Relaxed surfaces of ZnMnTeO6 (P312)

Miller indices refer to the conventional cell with roughly a = 5.0 Å, c = 4.5 Å. A slab's termination, or an adsorbate's site, needn't be the most stable one. Unless it was free, the lattice is the bulk crystal's, which may come from another functional.

A (0001) slab with H added as an adsorbate (HMn8O48Te8Zn8, net moment 1 μB), relaxed in r2SCAN+U with the first 22 atoms held:
73
Lattice="8.6267 0 0 0 9.9612 0 0 0 23.2671" pbc="T T F"
Zn 0 0.007 6.821
Zn 0 4.988 6.82
O 1.624 0.941 7.036
O 7.009 0.961 7.003
O 8.619 3.113 7.032
O 5.972 3.407 7.045
O 1.624 5.922 7.036
O 7.01 5.942 7.003
O 8.619 8.094 7.032
O 5.972 8.388 7.044
O 4.253 0.619 7.065
O 2.683 3.468 7.085
O 4.253 5.599 7.065
O 2.683 8.449 7.085
Mn 7.153 2.513 8.115
Mn 2.898 4.97 8.12
Te 5.698 4.968 8.086
Mn 7.153 7.494 8.115
Te 5.698 9.949 8.086
Mn 2.899 9.951 8.12
Te 1.48 2.511 8.175
Te 1.48 7.492 8.175
O 5.844 1.614 9.137
O 8.625 1.715 9.113
O 7.124 4.112 9.114
O 5.834 6.607 9.126
O 8.623 6.705 9.11
O 7.12 9.099 9.13
O 2.809 1.605 9.195
O 1.466 4.151 9.177
O 4.286 4.246 9.193
O 2.809 6.586 9.192
O 1.479 9.134 9.173
O 4.289 9.223 9.197
Zn 4.312 2.494 10.333
Zn 4.32 7.458 10.337
Zn 0.018 0.016 10.423
Zn 8.625 4.991 10.432
O 7.093 5.766 11.471
O 7.127 0.895 11.609
O 8.602 3.22 11.584
O 5.763 3.309 11.612
O 4.305 5.775 11.65
O 1.549 5.868 11.62
O 0.057 8.277 11.573
O 4.286 0.806 11.664
O 1.535 0.884 11.658
O 2.808 3.355 11.652
O 2.868 8.353 11.671
O 5.806 8.368 11.696
Te 5.761 0.056 12.613
Mn 7.199 2.54 12.649
Mn 2.847 4.971 12.646
Te 5.808 4.988 12.573
Mn 7.276 7.487 12.641
Te 1.38 2.514 12.695
Te 1.419 7.493 12.671
Mn 2.842 9.959 12.676
O 5.898 1.63 13.737
O 8.556 1.861 13.716
O 7.007 4.026 13.679
O 1.659 4.075 13.729
O 4.308 4.393 13.727
O 5.951 6.521 13.746
O 0.009 6.859 13.711
O 1.669 9.058 13.738
O 2.684 1.543 13.794
O 2.722 6.523 13.757
O 4.331 9.367 13.771
Zn 4.342 7.468 13.906
O 7.013 9.235 13.899
Zn 4.269 2.543 13.975
H 7.77 9.84 14.047

A (0001) slab with H added as an adsorbate (HMn8O48Te8Zn8, net moment 1 μB), relaxed in r2SCAN+U with the first 22 atoms held:
73
Lattice="8.6267 0 0 0 9.9612 0 0 0 23.2671" pbc="T T F"
Zn 0 0.007 6.821
Zn 0 4.988 6.82
O 1.624 0.941 7.036
O 7.009 0.961 7.003
O 8.619 3.113 7.032
O 5.972 3.407 7.045
O 1.624 5.922 7.036
O 7.01 5.942 7.003
O 8.619 8.094 7.032
O 5.972 8.388 7.044
O 4.253 0.619 7.065
O 2.683 3.468 7.085
O 4.253 5.599 7.065
O 2.683 8.449 7.085
Mn 7.153 2.513 8.115
Mn 2.898 4.97 8.12
Te 5.698 4.968 8.086
Mn 7.153 7.494 8.115
Te 5.698 9.949 8.086
Mn 2.899 9.951 8.12
Te 1.48 2.511 8.175
Te 1.48 7.492 8.175
O 5.841 1.618 9.134
O 8.622 1.716 9.106
O 7.126 4.124 9.121
O 5.848 6.597 9.136
O 8.621 6.702 9.111
O 7.122 9.102 9.124
O 2.807 1.59 9.179
O 1.465 4.156 9.173
O 4.288 4.252 9.197
O 2.812 6.585 9.194
O 1.476 9.124 9.188
O 4.288 9.221 9.194
Zn 4.315 2.458 10.338
Zn 4.339 7.449 10.329
Zn 8.621 0.049 10.414
Zn 0 5.02 10.445
O 8.614 3.228 11.537
O 1.533 0.817 11.63
O 7.121 0.9 11.569
O 2.843 3.188 11.555
O 5.799 3.352 11.607
O 7.132 5.899 11.609
O 1.509 5.969 11.638
O 5.778 8.311 11.64
O 8.547 8.264 11.567
O 4.323 0.755 11.668
O 4.358 5.833 11.721
O 2.877 8.293 11.734
Te 5.808 0.011 12.618
Te 1.418 2.492 12.621
Mn 7.244 2.521 12.636
Mn 2.886 4.938 12.574
Te 5.825 4.966 12.642
Te 1.331 7.558 12.637
Mn 7.196 7.504 12.677
Mn 2.857 9.953 12.678
O 5.957 1.585 13.734
O 8.601 1.87 13.662
O 7.084 4.023 13.678
O 1.683 4.053 13.655
O 8.585 6.901 13.733
O 6.997 9.006 13.717
O 1.617 9.092 13.71
O 2.703 1.529 13.765
O 4.381 4.377 13.798
O 5.974 6.542 13.79
O 4.318 9.378 13.781
Zn 4.309 2.505 13.916
Zn 4.377 7.508 13.933
O 2.655 6.65 14.024
H 2.156 6.392 14.814

A (0001) slab with H added as an adsorbate (HMn8O48Te8Zn8, net moment 1 μB), relaxed in r2SCAN+U with the first 22 atoms held:
73
Lattice="8.6267 0 0 0 9.9612 0 0 0 23.2671" pbc="T T F"
Zn 0 0.007 6.821
Zn 0 4.988 6.82
O 1.624 0.941 7.036
O 7.009 0.961 7.003
O 8.619 3.113 7.032
O 5.972 3.407 7.045
O 1.624 5.922 7.036
O 7.01 5.942 7.003
O 8.619 8.094 7.032
O 5.972 8.388 7.044
O 4.253 0.619 7.065
O 2.683 3.468 7.085
O 4.253 5.599 7.065
O 2.683 8.449 7.085
Mn 7.153 2.513 8.115
Mn 2.898 4.97 8.12
Te 5.698 4.968 8.086
Mn 7.153 7.494 8.115
Te 5.698 9.949 8.086
Mn 2.899 9.951 8.12
Te 1.48 2.511 8.175
Te 1.48 7.492 8.175
O 5.847 1.616 9.137
O 8.62 1.728 9.112
O 7.125 4.122 9.125
O 5.842 6.598 9.137
O 8.622 6.696 9.108
O 7.127 9.104 9.124
O 2.811 1.603 9.195
O 1.47 4.147 9.179
O 4.289 4.24 9.191
O 2.805 6.57 9.181
O 1.463 9.136 9.174
O 4.29 9.229 9.194
Zn 4.321 7.439 10.303
Zn 4.318 2.47 10.355
Zn 8.618 4.967 10.41
Zn 0.033 0.093 10.461
O 2.889 8.22 11.521
O 7.149 0.922 11.632
O 1.49 0.961 11.648
O 5.799 3.336 11.605
O 8.598 3.264 11.618
O 4.317 5.741 11.629
O 1.505 5.824 11.619
O 7.125 5.89 11.575
O 8.614 8.187 11.573
O 5.843 8.346 11.614
O 4.366 0.817 11.711
O 2.821 3.358 11.682
Mn 2.848 4.96 12.644
Te 5.779 4.975 12.582
Te 1.491 7.503 12.55
Mn 7.189 7.506 12.607
Mn 2.888 0.014 12.655
Te 5.832 0.022 12.673
Te 1.394 2.522 12.745
Mn 7.231 2.547 12.68
O 7.021 4.09 13.692
O 1.588 4.179 13.696
O 4.31 4.387 13.744
O 2.713 6.523 13.729
O 5.936 6.568 13.703
O 0.006 6.794 13.72
O 1.658 8.993 13.664
O 7.085 8.978 13.682
O 5.963 1.601 13.794
O 8.552 1.944 13.768
H 0.048 5.818 13.821
O 4.401 9.357 13.82
O 2.644 1.687 13.927
Zn 4.311 2.499 14.017
Zn 4.304 7.496 13.973

A (0001) slab with H added as an adsorbate (HMn8O48Te8Zn8, net moment 1 μB), relaxed in r2SCAN+U with the first 22 atoms held:
73
Lattice="8.6267 0 0 0 9.9612 0 0 0 23.2671" pbc="T T F"
Zn 0 0.007 6.821
Zn 0 4.988 6.82
O 1.624 0.941 7.036
O 7.009 0.961 7.003
O 8.619 3.113 7.032
O 5.972 3.407 7.045
O 1.624 5.922 7.036
O 7.01 5.942 7.003
O 8.619 8.094 7.032
O 5.972 8.388 7.044
O 4.253 0.619 7.065
O 2.683 3.468 7.085
O 4.253 5.599 7.065
O 2.683 8.449 7.085
Mn 7.153 2.513 8.115
Mn 2.898 4.97 8.12
Te 5.698 4.968 8.086
Mn 7.153 7.494 8.115
Te 5.698 9.949 8.086
Mn 2.899 9.951 8.12
Te 1.48 2.511 8.175
Te 1.48 7.492 8.175
O 5.84 1.618 9.129
O 8.622 1.719 9.11
O 7.125 4.121 9.125
O 5.852 6.597 9.128
O 8.621 6.705 9.11
O 7.124 9.102 9.124
O 2.808 1.605 9.197
O 1.471 4.15 9.182
O 4.282 4.237 9.19
O 2.807 6.583 9.195
O 1.466 9.132 9.174
O 4.287 9.223 9.193
Zn 4.308 2.469 10.331
Zn 4.339 7.452 10.332
Zn 8.604 0.006 10.42
Zn 0.005 5.025 10.429
O 7.077 0.901 11.549
O 1.502 0.841 11.618
O 8.576 3.231 11.585
O 5.751 3.341 11.591
O 4.419 5.837 11.591
O 7.171 5.887 11.606
O 8.576 8.245 11.601
O 5.787 8.321 11.598
O 4.287 0.787 11.661
O 2.731 3.318 11.738
O 1.461 5.898 11.654
O 2.797 8.348 11.655
Mn 7.162 2.502 12.62
Mn 2.818 5.025 12.643
Te 5.788 5 12.576
Te 5.773 9.952 12.597
Te 1.322 2.436 12.677
Te 1.364 7.519 12.699
Mn 7.203 7.505 12.669
Mn 2.827 9.94 12.654
O 5.895 1.574 13.717
O 8.489 1.795 13.666
O 7.012 4.02 13.658
O 4.308 4.396 13.729
O 8.558 6.884 13.741
O 6.973 9.011 13.702
O 1.632 9.087 13.729
O 4.285 9.349 13.736
O 2.651 1.538 13.779
O 5.944 6.547 13.754
O 2.663 6.571 13.8
Zn 4.267 2.52 13.862
O 1.432 3.947 13.931
Zn 4.309 7.467 13.946
H 0.535 4.281 14.127

A (0001) slab with H added as an adsorbate (HMn8O48Te8Zn8, net moment 1 μB), relaxed in r2SCAN+U with the first 22 atoms held:
73
Lattice="8.6267 0 0 0 9.9612 0 0 0 23.2671" pbc="T T F"
Zn 0 0.007 6.821
Zn 0 4.988 6.82
O 1.624 0.941 7.036
O 7.009 0.961 7.003
O 8.619 3.113 7.032
O 5.972 3.407 7.045
O 1.624 5.922 7.036
O 7.01 5.942 7.003
O 8.619 8.094 7.032
O 5.972 8.388 7.044
O 4.253 0.619 7.065
O 2.683 3.468 7.085
O 4.253 5.599 7.065
O 2.683 8.449 7.085
Mn 7.153 2.513 8.115
Mn 2.898 4.97 8.12
Te 5.698 4.968 8.086
Mn 7.153 7.494 8.115
Te 5.698 9.949 8.086
Mn 2.899 9.951 8.12
Te 1.48 2.511 8.175
Te 1.48 7.492 8.175
O 5.844 1.614 9.135
O 8.624 1.719 9.11
O 7.124 4.117 9.123
O 5.847 6.593 9.135
O 8.624 6.699 9.112
O 7.13 9.099 9.121
O 2.807 1.604 9.196
O 1.469 4.153 9.177
O 4.285 4.237 9.188
O 2.811 6.586 9.196
O 1.468 9.13 9.178
O 4.279 9.237 9.186
Zn 4.317 2.465 10.334
Zn 4.31 7.471 10.318
Zn 8.622 4.979 10.416
Zn 0.02 9.954 10.452
O 5.661 8.354 11.522
O 7.132 0.863 11.574
O 8.596 3.214 11.579
O 5.788 3.285 11.603
O 4.327 5.7 11.641
O 1.547 5.849 11.645
O 7.146 5.802 11.601
O 0.054 8.173 11.624
O 2.843 8.365 11.64
O 4.286 0.827 11.707
O 1.525 0.873 11.657
O 2.799 3.339 11.652
Mn 2.87 4.942 12.643
Te 5.79 4.918 12.611
Mn 7.173 7.432 12.621
Te 5.783 9.914 12.575
Te 1.375 2.506 12.692
Mn 7.214 2.467 12.65
Te 1.465 7.484 12.668
Mn 2.839 9.953 12.679
O 5.959 1.518 13.735
O 8.571 1.865 13.72
O 7.011 3.973 13.697
O 1.621 4.102 13.711
O 4.295 4.295 13.731
O 2.793 6.509 13.727
O 6.956 8.943 13.672
O 2.667 1.538 13.8
O 5.922 6.439 13.785
O 1.67 9.015 13.75
O 4.296 9.357 13.759
Zn 4.326 2.421 13.93
O 0.158 6.729 13.901
H 0.316 5.769 14.012
Zn 4.388 7.491 13.99
